Relaxed structures from a DFT study of the etch step (*Si)2(*SiH)Si(NH2) + H2O(g) + H2O(g) → (*Si)2(*SiH)Si(OH) + H2O(g) + NH3(g) (H2O replacing NH2, with a second H2O as the proton's relay) on Si(100)-(2×1), with one NH2 and one H on each dimer, and every NH2 on the same side of the row

They can include metastable forms, forms that only their symmetry keeps from distorting, and reference structures, such as a clean host or a free molecule. Many lattices were held, and may come from another functional. Learned potentials proposed many of the starting structures, and made any amorphous part.

A slab (27 H, 3 N, 1 O and 56 Si atoms), relaxed in r2SCAN+rVV10 with the first 32 atoms held:
87
Lattice="10.8715 0 0 0 10.8715 0 0 0 27.5" pbc="T T F"
H 0.806 0.806 6.005
H 6.239 0.804 6
H 1.912 1.912 6.005
H 7.35 1.914 6
H 3.524 3.524 6.005
H 8.957 3.522 6
H 4.63 4.63 6.005
H 10.068 4.632 6
H 0.804 6.239 6
H 6.242 6.242 6.005
H 7.348 7.348 6.005
H 1.914 7.35 6
H 3.522 8.957 6
H 8.959 8.959 6.005
H 4.632 10.068 6
H 10.066 10.066 6.005
Si 0 0 6.928
Si 5.436 0 6.928
Si 2.718 2.718 6.928
Si 8.154 2.718 6.928
Si 0 5.436 6.928
Si 5.436 5.436 6.928
Si 2.718 8.154 6.928
Si 8.154 8.154 6.928
Si 4.077 1.359 8.287
Si 9.513 1.359 8.287
Si 1.359 4.077 8.287
Si 6.795 4.077 8.287
Si 4.077 6.795 8.287
Si 9.513 6.795 8.287
Si 1.359 9.513 8.287
Si 6.795 9.513 8.287
Si 8.13 0.023 9.642
Si 5.457 2.696 9.641
Si 10.848 2.741 9.642
Si 8.176 5.413 9.641
Si 2.695 5.459 9.642
Si 0.024 8.129 9.64
Si 5.413 8.177 9.641
Si 2.74 10.85 9.641
Si 1.36 1.361 10.916
Si 4.076 4.077 10.918
Si 6.794 6.794 10.915
Si 9.513 9.511 10.913
Si 6.793 1.36 11.079
Si 9.512 4.077 11.077
Si 1.359 6.795 11.079
Si 4.076 9.513 11.077
Si 2.721 2.716 12.237
Si 5.44 5.431 12.234
Si 8.161 8.146 12.229
Si 0.008 10.863 12.228
Si 8.157 2.715 12.476
Si 0.005 5.427 12.475
Si 2.727 8.147 12.474
Si 5.437 10.868 12.476
Si 9.587 1.274 13.709
Si 4.008 1.429 13.724
Si 1.427 3.993 13.728
Si 6.724 4.145 13.723
Si 4.162 6.725 13.724
Si 9.447 6.861 13.717
Si 6.878 9.438 13.712
Si 1.291 9.576 13.716
Si 2.209 0.503 14.931
Si 4.935 3.218 14.942
Si 3.232 4.924 14.939
Si 7.647 5.943 14.931
Si 10.358 8.665 14.92
Si 0.485 2.195 14.961
Si 5.956 7.667 14.961
Si 8.64 10.386 14.956
H 2.583 0.128 16.332
H 5.297 2.857 16.345
H 8.023 5.567 16.332
H 10.742 8.283 16.318
N 8.12 0.05 16.516
O 2.879 5.284 16.535
N 10.831 2.477 16.602
N 5.667 8.194 16.599
H 10.028 3.087 16.71
H 2.197 5.951 16.662
H 5.116 9.039 16.703
H 8.786 0.582 17.064
H 7.623 10.256 17.096
H 5.322 7.497 17.249
H 0.674 2.763 17.263

A slab (27 H, 3 N, 1 O and 56 Si atoms), relaxed in r2SCAN+rVV10 with the first 32 atoms held:
87
Lattice="10.8715 0 0 0 10.8715 0 0 0 27.5" pbc="T T F"
H 0.806 0.806 6.005
H 6.239 0.804 6
H 1.912 1.912 6.005
H 7.35 1.914 6
H 3.524 3.524 6.005
H 8.957 3.522 6
H 4.63 4.63 6.005
H 10.068 4.632 6
H 0.804 6.239 6
H 6.242 6.242 6.005
H 7.348 7.348 6.005
H 1.914 7.35 6
H 3.522 8.957 6
H 8.959 8.959 6.005
H 4.632 10.068 6
H 10.066 10.066 6.005
Si 0 0 6.928
Si 5.436 0 6.928
Si 2.718 2.718 6.928
Si 8.154 2.718 6.928
Si 0 5.436 6.928
Si 5.436 5.436 6.928
Si 2.718 8.154 6.928
Si 8.154 8.154 6.928
Si 4.077 1.359 8.287
Si 9.513 1.359 8.287
Si 1.359 4.077 8.287
Si 6.795 4.077 8.287
Si 4.077 6.795 8.287
Si 9.513 6.795 8.287
Si 1.359 9.513 8.287
Si 6.795 9.513 8.287
Si 8.131 0.023 9.642
Si 5.457 2.696 9.642
Si 10.849 2.741 9.642
Si 8.176 5.413 9.64
Si 2.695 5.458 9.643
Si 0.024 8.129 9.641
Si 5.413 8.177 9.641
Si 2.739 10.851 9.641
Si 1.359 1.362 10.918
Si 4.076 4.077 10.92
Si 6.795 6.794 10.913
Si 9.514 9.512 10.913
Si 6.795 1.361 11.078
Si 9.512 4.077 11.077
Si 1.359 6.793 11.08
Si 4.075 9.513 11.075
Si 2.72 2.716 12.24
Si 5.443 5.431 12.233
Si 8.163 8.145 12.227
Si 0.007 10.865 12.23
Si 8.16 2.716 12.476
Si 0.003 5.428 12.479
Si 2.725 8.148 12.474
Si 5.438 10.866 12.472
Si 9.588 1.278 13.714
Si 4.014 1.429 13.721
Si 1.426 3.996 13.735
Si 6.728 4.146 13.723
Si 4.169 6.732 13.718
Si 9.447 6.865 13.72
Si 6.879 9.438 13.705
Si 1.286 9.57 13.717
Si 2.219 0.493 14.922
Si 4.931 3.226 14.932
Si 3.228 4.95 14.928
Si 7.647 5.945 14.932
Si 10.355 8.669 14.928
Si 0.501 2.182 14.963
Si 5.959 7.673 14.961
Si 8.636 10.386 14.953
H 2.582 0.132 16.331
H 5.288 2.865 16.339
H 8.025 5.568 16.332
H 10.731 8.296 16.327
N 8.098 0.043 16.511
O 2.849 5.472 16.471
N 0.036 2.434 16.626
N 5.653 8.208 16.594
H 5.115 9.064 16.674
H 10.23 3.149 16.851
H 2.202 4.935 16.937
H 8.757 0.577 17.065
H 7.607 10.238 17.084
H 5.252 7.52 17.222
H 0.735 2.358 17.352

A slab (27 H, 3 N, 1 O and 56 Si atoms), relaxed in r2SCAN+rVV10 with the first 32 atoms held:
87
Lattice="10.8715 0 0 0 10.8715 0 0 0 27.5" pbc="T T F"
H 0.806 0.806 6.005
H 6.239 0.804 6
H 1.912 1.912 6.005
H 7.35 1.914 6
H 3.524 3.524 6.005
H 8.957 3.522 6
H 4.63 4.63 6.005
H 10.068 4.632 6
H 0.804 6.239 6
H 6.242 6.242 6.005
H 7.348 7.348 6.005
H 1.914 7.35 6
H 3.522 8.957 6
H 8.959 8.959 6.005
H 4.632 10.068 6
H 10.066 10.066 6.005
Si 0 0 6.928
Si 5.436 0 6.928
Si 2.718 2.718 6.928
Si 8.154 2.718 6.928
Si 0 5.436 6.928
Si 5.436 5.436 6.928
Si 2.718 8.154 6.928
Si 8.154 8.154 6.928
Si 4.077 1.359 8.287
Si 9.513 1.359 8.287
Si 1.359 4.077 8.287
Si 6.795 4.077 8.287
Si 4.077 6.795 8.287
Si 9.513 6.795 8.287
Si 1.359 9.513 8.287
Si 6.795 9.513 8.287
Si 8.13 0.023 9.642
Si 5.457 2.696 9.641
Si 10.848 2.741 9.642
Si 8.176 5.413 9.641
Si 2.695 5.459 9.642
Si 0.024 8.129 9.64
Si 5.413 8.177 9.641
Si 2.74 10.85 9.641
Si 1.36 1.361 10.916
Si 4.076 4.077 10.918
Si 6.794 6.794 10.915
Si 9.513 9.511 10.912
Si 6.793 1.36 11.079
Si 9.512 4.077 11.077
Si 1.359 6.795 11.079
Si 4.076 9.513 11.077
Si 2.721 2.716 12.236
Si 5.439 5.432 12.234
Si 8.161 8.146 12.229
Si 0.008 10.863 12.228
Si 8.157 2.715 12.476
Si 0.005 5.427 12.475
Si 2.727 8.147 12.475
Si 5.437 10.868 12.476
Si 9.587 1.274 13.709
Si 4.008 1.428 13.724
Si 1.426 3.993 13.727
Si 6.724 4.145 13.723
Si 4.162 6.726 13.725
Si 9.448 6.861 13.717
Si 6.878 9.438 13.71
Si 1.291 9.576 13.716
Si 2.209 0.504 14.93
Si 4.934 3.218 14.942
Si 3.231 4.924 14.939
Si 7.648 5.942 14.93
Si 10.358 8.666 14.92
Si 0.485 2.195 14.961
Si 5.958 7.667 14.961
Si 8.639 10.386 14.956
H 2.583 0.129 16.332
H 5.297 2.857 16.345
H 8.023 5.567 16.331
H 10.742 8.284 16.318
N 8.113 0.046 16.515
O 2.875 5.283 16.534
N 10.83 2.479 16.601
N 5.675 8.192 16.601
H 10.011 3.068 16.705
H 2.215 5.972 16.66
H 5.098 9.018 16.712
H 8.78 0.566 17.074
H 7.603 10.252 17.084
H 0.667 2.79 17.256
H 5.365 7.486 17.259

A slab (27 H, 3 N, 1 O and 56 Si atoms), relaxed in r2SCAN+rVV10 with the first 32 atoms held:
87
Lattice="10.8715 0 0 0 10.8715 0 0 0 27.5" pbc="T T F"
H 0.806 0.806 6.005
H 6.239 0.804 6
H 1.912 1.912 6.005
H 7.35 1.914 6
H 3.524 3.524 6.005
H 8.957 3.522 6
H 4.63 4.63 6.005
H 10.068 4.632 6
H 0.804 6.239 6
H 6.242 6.242 6.005
H 7.348 7.348 6.005
H 1.914 7.35 6
H 3.522 8.957 6
H 8.959 8.959 6.005
H 4.632 10.068 6
H 10.066 10.066 6.005
Si 0 0 6.928
Si 5.436 0 6.928
Si 2.718 2.718 6.928
Si 8.154 2.718 6.928
Si 0 5.436 6.928
Si 5.436 5.436 6.928
Si 2.718 8.154 6.928
Si 8.154 8.154 6.928
Si 4.077 1.359 8.287
Si 9.513 1.359 8.287
Si 1.359 4.077 8.287
Si 6.795 4.077 8.287
Si 4.077 6.795 8.287
Si 9.513 6.795 8.287
Si 1.359 9.513 8.287
Si 6.795 9.513 8.287
Si 8.131 0.023 9.641
Si 5.457 2.697 9.641
Si 10.849 2.742 9.642
Si 8.175 5.414 9.642
Si 2.694 5.459 9.642
Si 0.023 8.13 9.64
Si 5.413 8.177 9.642
Si 2.742 10.849 9.641
Si 1.361 1.36 10.915
Si 4.076 4.078 10.918
Si 6.794 6.795 10.918
Si 9.512 9.511 10.913
Si 6.794 1.36 11.075
Si 9.512 4.079 11.078
Si 1.358 6.794 11.078
Si 4.076 9.512 11.079
Si 2.723 2.714 12.236
Si 5.438 5.432 12.236
Si 8.159 8.15 12.233
Si 0.009 10.862 12.225
Si 8.157 2.715 12.473
Si 0.003 5.434 12.479
Si 2.723 8.144 12.476
Si 5.444 10.865 12.473
Si 9.598 1.283 13.702
Si 4.01 1.421 13.717
Si 1.432 4 13.723
Si 6.728 4.147 13.721
Si 4.162 6.727 13.729
Si 9.441 6.865 13.725
Si 6.885 9.446 13.719
Si 1.293 9.58 13.717
Si 2.204 0.513 14.921
Si 4.936 3.215 14.93
Si 3.233 4.923 14.943
Si 7.647 5.939 14.939
Si 10.364 8.666 14.932
Si 0.481 2.228 14.953
Si 5.963 7.668 14.96
Si 8.673 10.392 14.959
H 2.582 0.134 16.32
H 5.303 2.848 16.334
H 8.015 5.568 16.339
H 10.742 8.291 16.333
N 10.792 2.726 16.514
O 2.866 5.27 16.538
N 8.372 0.055 16.593
N 5.683 8.177 16.604
H 7.821 0.902 16.681
H 2.242 5.993 16.664
H 5.157 9.033 16.732
H 10.273 2.039 17.051
H 0.564 3.23 17.11
H 7.994 10.227 17.223
H 5.344 7.477 17.252

A slab (27 H, 3 N, 1 O and 56 Si atoms), relaxed in r2SCAN+rVV10 with the first 32 atoms held:
87
Lattice="10.8715 0 0 0 10.8715 0 0 0 27.5" pbc="T T F"
H 0.806 0.806 6.006
H 6.239 0.804 6
H 1.912 1.912 6.006
H 7.35 1.914 6
H 3.524 3.524 6.006
H 8.957 3.522 6
H 4.63 4.63 6.006
H 10.068 4.632 6
H 0.804 6.239 6
H 6.242 6.242 6.006
H 7.348 7.348 6.006
H 1.914 7.35 6
H 3.522 8.957 6
H 8.959 8.959 6.006
H 4.632 10.068 6
H 10.066 10.066 6.006
Si 0 0 6.928
Si 5.436 0 6.928
Si 2.718 2.718 6.928
Si 8.154 2.718 6.928
Si 0 5.436 6.928
Si 5.436 5.436 6.928
Si 2.718 8.154 6.928
Si 8.154 8.154 6.928
Si 4.077 1.359 8.287
Si 9.513 1.359 8.287
Si 1.359 4.077 8.287
Si 6.795 4.077 8.287
Si 4.077 6.795 8.287
Si 9.513 6.795 8.287
Si 1.359 9.513 8.287
Si 6.795 9.513 8.287
Si 8.131 0.022 9.643
Si 5.457 2.689 9.64
Si 10.851 2.742 9.643
Si 8.183 5.415 9.64
Si 2.693 5.458 9.642
Si 0.015 8.132 9.643
Si 5.414 8.178 9.641
Si 2.741 10.856 9.643
Si 1.363 1.367 10.924
Si 4.071 4.067 10.911
Si 6.805 6.802 10.911
Si 9.504 9.509 10.924
Si 6.793 1.353 11.08
Si 9.518 4.079 11.08
Si 1.35 6.792 11.076
Si 4.081 9.519 11.075
Si 5.459 5.413 12.199
Si 0.012 10.859 12.225
Si 2.719 2.724 12.256
Si 8.142 8.16 12.257
Si 8.163 2.71 12.467
Si 0.002 5.435 12.492
Si 2.716 8.154 12.454
Si 5.446 10.859 12.488
Si 4.158 6.706 13.646
Si 9.598 1.279 13.696
Si 4.009 1.42 13.723
Si 6.73 4.137 13.708
Si 9.435 6.868 13.733
Si 1.297 9.581 13.721
Si 1.431 4.011 13.761
Si 6.862 9.438 13.775
Si 2.202 0.516 14.929
Si 4.935 3.221 14.918
Si 3.248 4.959 14.936
Si 7.64 5.929 14.934
Si 5.9 7.6 14.943
Si 10.373 8.66 14.937
Si 0.469 2.228 14.965
Si 8.689 10.387 14.966
H 2.58 0.128 16.326
H 5.316 2.862 16.322
H 7.991 5.562 16.342
H 10.742 8.295 16.341
N 10.75 2.72 16.512
O 2.887 5.464 16.48
N 8.461 0.056 16.614
N 5.281 7.778 16.583
H 4.61 8.528 16.718
H 7.784 0.797 16.76
H 3.543 6.096 16.814
H 10.234 2.032 17.049
H 0.466 3.29 17.106
H 5.968 7.826 17.326
H 8.332 10.217 17.324

A slab (27 H, 3 N, 1 O and 56 Si atoms), relaxed in r2SCAN+rVV10 with the first 32 atoms held:
87
Lattice="10.8715 0 0 0 10.8715 0 0 0 27.5" pbc="T T F"
H 0.806 0.806 6.005
H 6.239 0.804 6
H 1.912 1.912 6.005
H 7.35 1.914 6
H 3.524 3.524 6.005
H 8.957 3.522 6
H 4.63 4.63 6.005
H 10.068 4.632 6
H 0.804 6.239 6
H 6.242 6.242 6.005
H 7.348 7.348 6.005
H 1.914 7.35 6
H 3.522 8.957 6
H 8.959 8.959 6.005
H 4.632 10.068 6
H 10.066 10.066 6.005
Si 0 0 6.928
Si 5.436 0 6.928
Si 2.718 2.718 6.928
Si 8.154 2.718 6.928
Si 0 5.436 6.928
Si 5.436 5.436 6.928
Si 2.718 8.154 6.928
Si 8.154 8.154 6.928
Si 4.077 1.359 8.287
Si 9.513 1.359 8.287
Si 1.359 4.077 8.287
Si 6.795 4.077 8.287
Si 4.077 6.795 8.287
Si 9.513 6.795 8.287
Si 1.359 9.513 8.287
Si 6.795 9.513 8.287
Si 8.132 0.024 9.643
Si 5.465 2.696 9.64
Si 10.847 2.74 9.64
Si 8.169 5.412 9.642
Si 2.695 5.461 9.642
Si 0.023 8.137 9.642
Si 5.412 8.176 9.641
Si 2.738 10.844 9.64
Si 1.35 1.349 10.912
Si 4.086 4.081 10.909
Si 6.785 6.789 10.92
Si 9.516 9.519 10.922
Si 6.802 1.363 11.083
Si 9.506 4.074 11.074
Si 1.362 6.804 11.077
Si 4.074 9.507 11.078
Si 2.739 2.695 12.198
Si 8.165 8.137 12.22
Si 10.865 0.009 12.258
Si 5.425 5.438 12.253
Si 8.165 2.715 12.493
Si 10.868 5.436 12.454
Si 2.725 8.149 12.491
Si 5.441 10.863 12.464
Si 1.449 3.997 13.644
Si 4.021 1.428 13.708
Si 6.723 4.148 13.725
Si 9.451 6.864 13.72
Si 6.88 9.43 13.687
Si 1.285 9.582 13.728
Si 9.592 1.298 13.775
Si 4.148 6.726 13.767
Si 2.225 0.51 14.922
Si 0.559 2.254 14.945
Si 4.929 3.22 14.928
Si 3.193 4.908 14.937
Si 7.65 5.945 14.933
Si 10.356 8.668 14.932
Si 5.965 7.675 14.965
Si 8.621 10.371 14.959
H 2.597 0.157 16.331
H 5.286 2.841 16.329
H 8.028 5.573 16.334
H 10.728 8.286 16.33
O 2.673 5.26 16.477
N 7.991 10.802 16.515
N 0.388 2.854 16.592
N 5.703 8.227 16.605
H 5.053 9.001 16.698
H 10.483 3.486 16.757
H 2.03 4.606 16.797
H 7.436 10.088 16.976
H 8.585 0.405 17.181
H 0.406 2.163 17.333
H 5.441 7.514 17.277
